Relaxed surfaces of Sc2NiGa (Fm-3m)

Miller indices refer to the conventional cell with roughly a = 6.5 Å. A slab's termination, or an adsorbate's site, needn't be the most stable one. Unless it was free, the lattice is the bulk crystal's, which may come from another functional.

A (110) slab (6 Ga, 6 Ni and 12 Sc atoms), relaxed in r2SCAN with the first 8 atoms held:
24
Lattice="4.602 0 0 0 6.5082 0 0 0 26.4049" pbc="T T F"
Ga 0 0 12.052
Sc 2.301 1.627 12.052
Ni 0 3.254 12.052
Sc 2.301 4.881 12.052
Ni 2.301 0 14.353
Sc 0 1.627 14.353
Ga 2.301 3.254 14.353
Sc 0 4.881 14.353
Sc 2.301 1.687 7.32
Sc 2.301 4.821 7.32
Ga 0 0 7.416
Ni 0 3.254 7.839
Ni 2.301 0 9.174
Ga 2.301 3.254 9.612
Sc 0 1.601 9.74
Sc 0 4.907 9.74
Sc 2.301 1.653 16.665
Sc 2.301 4.855 16.665
Ga 0 0 16.793
Ni 0 3.254 17.232
Ni 2.301 0 18.566
Ga 2.301 3.254 18.989
Sc 0 1.567 19.085
Sc 0 4.941 19.085

A (111) slab (6 Ga, 6 Ni and 12 Sc atoms), relaxed in r2SCAN with the first 10 atoms held:
24
Lattice="4.602 0 0 0 7.9708 0 0 0 26.1725" pbc="T T F"
Ni 0 0 11.207
Ni 2.301 3.985 11.207
Sc 2.301 1.328 12.147
Sc 0 5.314 12.147
Ga 0 2.657 13.086
Ga 2.301 6.642 13.086
Sc 0 0 14.026
Sc 2.301 3.985 14.026
Ni 2.301 1.328 14.965
Ni 0 5.314 14.965
Ni 0 2.596 8.082
Sc 2.301 4.072 8.364
Sc 0 7.935 8.45
Ga 2.301 1.417 8.903
Ga 0 5.256 9.235
Sc 0 2.6 10.322
Sc 2.301 6.728 10.26
Sc 0 2.571 15.912
Sc 2.301 6.699 15.851
Ga 2.301 4.043 16.937
Ga 0 7.882 17.27
Sc 2.301 1.364 17.722
Sc 0 5.227 17.809
Ni 2.301 6.704 18.09

A (331) slab (14 Ga, 14 Ni and 28 Sc atoms), relaxed in r2SCAN with the first 22 atoms held:
56
Lattice="4.602 0 0 0 20.0595 0 0 0 25.3515" pbc="T T F"
Sc 0 0 10.809
Sc 2.301 10.03 10.809
Ga 2.301 1.584 11.183
Ga 0 11.613 11.183
Sc 0 3.167 11.556
Sc 2.301 13.197 11.556
Ni 2.301 4.751 11.929
Ni 0 14.781 11.929
Sc 0 6.335 12.302
Sc 2.301 16.364 12.302
Ga 2.301 7.918 12.676
Ga 0 17.948 12.676
Sc 0 9.502 13.049
Sc 2.301 19.532 13.049
Ni 0 1.056 13.422
Ni 2.301 11.086 13.422
Sc 2.301 2.639 13.796
Sc 0 12.669 13.796
Ga 0 4.223 14.169
Ga 2.301 14.253 14.169
Sc 2.301 5.807 14.542
Sc 0 15.836 14.542
Sc 2.301 17.46 7.863
Sc 0 7.382 7.968
Ni 0 16.04 8.066
Ga 2.301 8.991 8.188
Ga 0 18.982 8.155
Sc 0 10.627 8.533
Sc 2.301 0.579 8.56
Ni 0 2.069 9.325
Sc 2.301 3.659 9.267
Ni 2.301 12.072 9.316
Sc 0 13.672 9.303
Ga 2.301 15.159 9.274
Ga 0 5.16 9.547
Sc 2.301 6.807 10.104
Ni 0 8.61 10.19
Sc 0 16.83 10.157
Ni 2.301 18.644 10.394
Ni 0 7.222 14.958
Sc 2.301 9.035 15.195
Ni 2.301 17.257 15.164
Sc 0 19.059 15.248
Ga 2.301 0.646 15.804
Ni 2.301 3.737 16.026
Sc 2.301 12.194 16.049
Ni 0 13.794 16.036
Sc 0 2.147 16.085
Ga 0 10.707 16.076
Sc 0 5.228 16.792
Sc 2.301 15.24 16.818
Ga 2.301 6.884 17.196
Ga 0 16.876 17.163
Ni 2.301 9.826 17.286
Sc 2.301 18.485 17.385
Sc 0 8.406 17.488

A (211) slab (8 Ga, 8 Ni and 16 Sc atoms), relaxed in r2SCAN with the first 16 atoms held:
32
Lattice="4.602 0 0 0 11.2725 0 0 0 24.1993" pbc="T T F"
Ni 0 1.879 10.107
Sc 0 4.697 10.107
Ga 0 7.515 10.107
Sc 0 10.333 10.107
Ga 2.301 0 11.435
Sc 2.301 2.818 11.435
Ni 2.301 5.636 11.435
Sc 2.301 8.454 11.435
Sc 0 0.939 12.764
Ga 0 3.757 12.764
Sc 0 6.576 12.764
Ni 0 9.394 12.764
Ni 2.301 1.879 14.092
Sc 2.301 4.697 14.092
Ga 2.301 7.515 14.092
Sc 2.301 10.333 14.092
Ga 0 0.075 7.517
Sc 0 2.926 7.509
Sc 0 8.558 7.514
Ni 0 5.78 7.979
Ga 2.301 3.966 8.531
Sc 2.301 1.034 8.793
Sc 2.301 6.706 8.751
Ni 2.301 9.512 8.879
Ni 0 5.518 15.32
Sc 0 2.724 15.406
Sc 0 8.324 15.448
Ga 0 11.063 15.668
Ni 2.301 9.25 16.22
Sc 2.301 0.831 16.691
Ga 2.301 3.682 16.682
Sc 2.301 6.472 16.686
